Relaxed surfaces of SrN2O6 (Pa-3)

Miller indices refer to the conventional cell with roughly a = 7.8 Å. A slab's termination, or an adsorbate's site, needn't be the most stable one. Unless it was free, the lattice is the bulk crystal's, which may come from another functional.

A (111) slab (24 N, 72 O and 12 Sr atoms), relaxed in r2SCAN:
108
Lattice="10.9866 0 0 5.4933 9.5147 0 0 0 28.7021" pbc="T T F"
O 6.475 1.656 7.804
O 3.69 3.08 7.804
O 6.315 4.779 7.804
O 12.501 3.124 7.871
O 7.442 6.641 7.871
O 13.017 9.264 7.871
N 6.974 0.72 8.435
N 2.63 3.115 8.435
N 6.876 5.68 8.435
N 0 0 9.602
O 1.139 0.521 9.608
O 9.966 0.726 9.608
O 5.375 8.268 9.608
O 6.93 0.737 9.713
O 2.667 3.145 9.713
Sr 5.493 3.172 9.743
O 6.884 5.633 9.713
O 9.926 5.677 9.662
O 12.094 5.758 9.662
N 10.987 6.343 9.656
O 10.94 7.595 9.662
Sr 11.072 3.162 9.995
Sr 8.189 7.86 9.995
Sr 13.699 8.007 9.995
O 4.087 0.658 10.164
O 8.373 3.21 10.164
O 4.02 5.646 10.164
N 4.473 0.534 11.345
N 8.288 3.607 11.345
N 3.719 5.375 11.345
O 5.133 1.434 11.898
O 7.178 3.728 11.898
O 4.169 4.352 11.898
O 9.338 3.883 11.989
O 13.941 6.145 11.989
O 9.68 9.001 11.989
O 11.352 1.71 12.287
O 12.336 3.643 12.278
O 7.973 6.525 12.278
O 6.792 8.343 12.287
O 12.651 8.862 12.278
O 14.816 8.976 12.287
N 12.022 2.591 12.878
N 7.22 7.323 12.878
N 13.718 9.116 12.878
O 12.374 2.419 14.064
O 6.895 7.104 14.064
O 13.691 9.506 14.064
O 10.914 5.094 14.293
N 10.987 6.343 14.295
O 12.105 6.905 14.293
O 9.941 7.03 14.293
Sr 0 0 14.351
Sr 5.493 0 14.351
O 6.539 2.484 14.409
O 4.375 2.609 14.409
N 5.493 3.172 14.407
O 5.565 4.421 14.409
Sr 2.747 4.757 14.351
Sr 8.24 4.757 14.351
O 2.788 0.008 14.638
O 9.585 2.411 14.638
O 4.106 7.096 14.638
N 2.762 0.399 15.824
N 9.26 2.192 15.824
N 4.458 6.924 15.824
O 1.664 0.539 16.415
O 3.829 0.653 16.424
O 9.688 1.171 16.415
O 8.507 2.99 16.424
O 4.144 5.872 16.424
O 5.128 7.805 16.415
O 6.799 0.514 16.713
O 2.539 3.369 16.713
O 7.142 5.632 16.713
O 12.311 5.162 16.804
O 9.302 5.787 16.804
O 11.347 8.08 16.804
N 12.761 4.14 17.357
N 8.192 5.908 17.357
N 12.007 8.981 17.357
O 12.46 3.868 18.538
O 8.106 6.304 18.538
O 12.393 8.857 18.538
Sr 2.781 1.507 18.707
Sr 8.291 1.655 18.707
Sr 5.408 6.353 18.707
O 5.54 1.92 19.04
N 5.493 3.172 19.046
O 4.386 3.757 19.04
O 6.554 3.838 19.04
O 9.596 3.882 18.99
Sr 10.987 6.343 18.959
O 13.813 6.37 18.99
O 9.55 8.778 18.99
N 0 0 19.1
O 11.105 1.247 19.094
O 6.514 8.789 19.094
O 15.341 8.994 19.094
N 9.604 3.835 20.267
N 13.85 6.4 20.267
N 9.506 8.794 20.267
O 3.463 0.251 20.831
O 9.038 2.873 20.831
O 3.979 6.39 20.831
O 10.165 4.735 20.898
O 12.79 6.435 20.898
O 10.005 7.859 20.898

A (100) slab (16 N, 48 O and 8 Sr atoms), relaxed in r2SCAN:
72
Lattice="7.7687 0 0 0 7.7687 0 0 0 30.6229" pbc="T T F"
O 1.82 0.503 7.632
O 2.065 4.387 7.632
O 3.534 1.829 7.851
O 0.351 5.713 7.851
N 2.435 1.397 8.23
N 1.449 5.282 8.23
O 1.915 1.884 9.297
O 1.969 5.769 9.297
O 6.116 2.213 9.556
Sr 3.795 3.813 9.555
O 5.537 6.097 9.556
Sr 0.09 7.697 9.555
N 6.571 2.638 10.644
N 5.082 6.522 10.644
O 7.521 2.05 11.204
O 6.068 3.654 11.18
O 4.132 5.934 11.204
O 5.585 7.538 11.18
O 2.167 3.628 11.644
O 1.717 7.512 11.644
O 3.665 2.06 11.69
O 0.219 5.944 11.69
N 2.639 2.594 12.172
N 1.245 6.479 12.172
O 2.087 2.1 13.177
O 1.798 5.984 13.177
Sr 7.74 3.812 13.36
Sr 3.913 7.696 13.36
O 5.986 1.636 13.591
O 5.667 5.521 13.591
N 6.54 1.168 14.613
N 5.113 5.053 14.613
O 7.557 1.725 15.082
O 4.096 5.609 15.082
O 6.076 0.144 15.162
O 5.577 4.029 15.162
O 2.191 0.144 15.461
O 3.673 1.725 15.541
O 1.693 4.029 15.461
O 0.211 5.609 15.541
N 2.655 1.168 16.01
N 1.229 5.053 16.01
O 2.102 1.636 17.032
O 1.783 5.521 17.032
Sr 3.855 3.812 17.263
Sr 0.029 7.696 17.263
O 5.971 2.1 17.446
O 5.682 5.984 17.446
N 6.523 2.594 18.451
N 5.13 6.479 18.451
O 7.55 2.06 18.933
O 4.103 5.944 18.933
O 6.052 3.628 18.979
O 5.601 7.512 18.979
O 3.637 2.05 19.418
O 2.184 3.654 19.443
O 0.247 5.934 19.418
O 1.701 7.538 19.443
N 2.687 2.638 19.979
N 1.198 6.522 19.979
O 2.232 2.213 21.067
Sr 7.679 3.813 21.068
O 1.652 6.097 21.067
Sr 3.974 7.697 21.068
O 5.799 1.884 21.326
O 5.854 5.769 21.326
N 6.32 1.397 22.393
N 5.333 5.282 22.393
O 7.418 1.829 22.772
O 4.235 5.713 22.772
O 5.704 0.503 22.991
O 5.949 4.387 22.991

A (110) slab (16 N, 48 O and 8 Sr atoms), relaxed in r2SCAN:
72
Lattice="7.7687 0 0 0 10.9866 0 0 0 26.4208" pbc="T T F"
O 4.889 10.12 7.245
O 4.787 1.313 7.264
N 4.561 0.193 7.772
O 6.044 7.228 8.11
O 1.749 9.151 8.25
O 3.954 0.164 8.905
O 3.648 5.349 8.932
O 7.611 6.075 9.083
N 6.556 6.727 9.12
Sr 3.996 2.7 9.303
Sr 4.071 8.494 9.276
N 1.285 9.684 9.27
O 0.198 10.289 9.273
N 2.725 5.466 9.771
O 2.119 4.432 10.17
O 2.411 6.58 10.226
O 6.128 3.821 10.291
O 5.979 6.891 10.255
O 6.228 1.656 10.395
O 1.947 9.615 10.36
N 6.67 2.777 10.745
O 2.159 1.483 10.756
O 5.652 9.774 11.01
O 7.625 2.864 11.533
Sr 0.05 5.586 11.687
Sr 0.097 10.932 11.823
N 2.679 1.749 11.863
O 3.739 2.425 11.903
O 4.159 8.563 12.007
O 0.292 8.198 12.115
N 5.173 9.29 12.068
O 2.157 1.346 12.919
N 1.298 8.221 12.867
O 5.586 4.423 13.091
O 1.891 7.159 13.146
O 5.711 9.539 13.165
O 1.827 4.194 13.256
O 5.775 6.574 13.275
O 1.701 9.311 13.33
O 6.042 1.401 13.502
N 5.183 5.512 13.554
O 4.176 5.536 14.306
N 1.289 4.443 14.352
O 0.275 5.17 14.413
O 7.624 0.322 14.518
N 6.564 0.998 14.558
Sr 3.981 2.802 14.598
Sr 3.935 8.147 14.733
O 3.741 10.869 14.888
O 1.768 3.959 15.411
O 6.044 1.264 15.665
N 2.786 10.956 15.676
O 2.344 1.091 16.026
O 5.831 4.118 16.061
O 2.244 9.912 16.129
O 2.095 6.842 16.166
O 6.296 7.153 16.195
O 6.003 9.301 16.251
N 6.61 8.268 16.649
Sr 0.111 0.047 17.118
O 4.083 3.444 17.148
Sr 0.186 5.239 17.145
N 5.17 4.049 17.151
N 2.672 7.006 17.3
O 3.727 7.658 17.338
O 0.07 2.582 17.516
O 7.533 8.384 17.489
O 5.633 4.583 18.171
O 2.16 6.505 18.311
N 0.676 2.553 18.649
O 0.903 1.433 19.157
O 1.005 3.613 19.176

A (221) slab (32 N, 96 O and 16 Sr atoms), relaxed in r2SCAN with the first 64 atoms held:
144
Lattice="10.9866 0 0 5.4933 16.4799 0 0 0 28.1437" pbc="T T F"
N 4.492 3.414 11.784
O 13.676 12.71 11.861
O 15.067 15.243 11.874
O 5.214 4.396 12.071
Sr 5.493 12.818 12.195
Sr 10.987 12.818 12.195
O 11.266 4.76 12.32
O 6.906 10.392 12.517
O 8.297 12.926 12.53
N 11.988 5.742 12.607
O 4.16 2.6 12.675
O 12.098 10.292 12.801
O 9.932 10.386 12.774
O 7.185 2.443 12.879
O 9.351 2.5 12.959
N 10.987 9.737 12.958
O 1.356 2.034 13.091
N 14.734 15.316 13.079
O 4.103 10.571 13.196
O 10.93 8.534 13.298
N 8.24 2.832 13.43
O 2.468 0.22 13.508
Sr 2.747 8.24 13.49
Sr 8.24 8.24 13.49
O 14.012 16.26 13.473
N 8.24 13.648 13.551
O 5.55 7.946 13.682
O 12.377 5.909 13.785
N 1.746 1.164 13.902
O 15.124 14.446 13.889
N 5.493 6.742 14.022
O 7.129 13.98 14.021
O 9.294 14.037 14.101
O 6.548 6.094 14.206
O 4.382 6.188 14.179
O 12.32 13.88 14.305
N 4.492 10.738 14.374
O 8.183 3.554 14.451
O 9.574 6.088 14.464
O 5.214 11.72 14.66
Sr 5.493 3.662 14.785
Sr 10.987 3.662 14.785
O 11.266 12.084 14.91
O 1.413 1.237 15.106
O 2.803 3.77 15.119
N 11.988 13.066 15.196
O 4.16 9.925 15.265
O 6.605 1.136 15.391
O 4.439 1.231 15.364
N 5.493 0.582 15.548
O 7.185 9.767 15.469
O 9.351 9.824 15.549
N 9.241 6.161 15.668
O 12.343 9.359 15.681
O 9.596 1.415 15.785
O 10.93 15.859 15.888
N 8.24 10.156 16.019
N 2.747 4.492 16.14
O 8.519 7.104 16.062
O 13.454 7.544 16.097
Sr 8.24 15.564 16.08
Sr 13.733 15.564 16.08
O 5.55 15.27 16.272
O 12.377 13.234 16.374
O 3.655 5.125 7.562
O 12.461 5.212 7.598
O 6.404 3.55 8.08
N 2.59 5.283 8.161
O 7.487 1.737 8.616
N 6.962 2.828 8.918
O 7.322 15.696 9.303
O 2.612 5.525 9.418
O 4.429 7.863 9.451
Sr 5.354 5.438 9.642
O 8.378 5.9 9.553
Sr 11.045 5.409 9.756
O 6.068 13.978 9.783
O 1.117 2.89 10.021
O 9.937 3.038 10.009
O 14.636 12.075 10.035
O 6.995 3.204 10.137
N 6.759 14.933 10.128
N 10.978 2.359 10.194
O 12.454 12.176 10.155
O 6.914 11.17 10.5
O 10.893 1.172 10.561
O 4.093 3.242 10.606
N 3.912 7.928 10.584
N 8.289 6.405 10.703
N 13.603 12.307 10.654
O 5.461 0.585 10.811
O 3.166 8.857 10.925
Sr 2.715 0.894 11.011
Sr 8.226 0.997 10.995
O 7.944 9.301 10.966
N 10.997 15.851 11.126
O 7.182 6.558 11.243
O 9.339 6.742 11.309
N 7.258 10.288 11.298
O 9.93 15.215 11.298
O 12.099 15.281 11.28
O 4.153 6.994 11.419
O 6.919 15.177 11.373
O 12.296 6.565 11.721
O 9.642 5.29 16.477
N 12.745 8.519 16.493
O 1.633 4.806 16.625
O 3.798 4.889 16.692
N 5.483 14.107 16.732
O 6.755 4.93 16.866
O 9.529 13.452 16.916
O 15.351 13.578 16.929
N 9.866 1.563 17.019
O 8.172 10.883 17.04
O 6.532 13.471 16.983
Sr 5.466 10.952 17.248
O 10.612 2.493 17.357
O 5.904 3 17.364
Sr 10.97 11.052 17.502
O 13.864 11.064 17.522
N 6.566 3.994 17.712
O 12.457 8.614 17.708
O 9.368 0.756 17.832
N 9.628 13.868 18.115
O 4.372 8.539 18.242
O 9.559 8.711 18.213
O 6.538 8.462 18.263
O 9.123 14.981 18.403
Sr 2.661 6.46 18.468
N 5.438 7.916 18.487
Sr 8.376 6.369 18.594
N 13.892 11.355 18.761
O 7.05 4.103 18.851
O 11.1 6.361 18.883
O 5.384 6.749 18.941
O 10.215 13.176 18.951
O 4.02 11.473 19.321
N 9.545 9.028 19.446
O 12.827 11.507 19.37
N 11.135 5.354 19.676
O 10.071 10.093 19.799
O 12.257 4.931 20.033
O 10.076 4.851 20.051
O 9.001 8.252 20.26
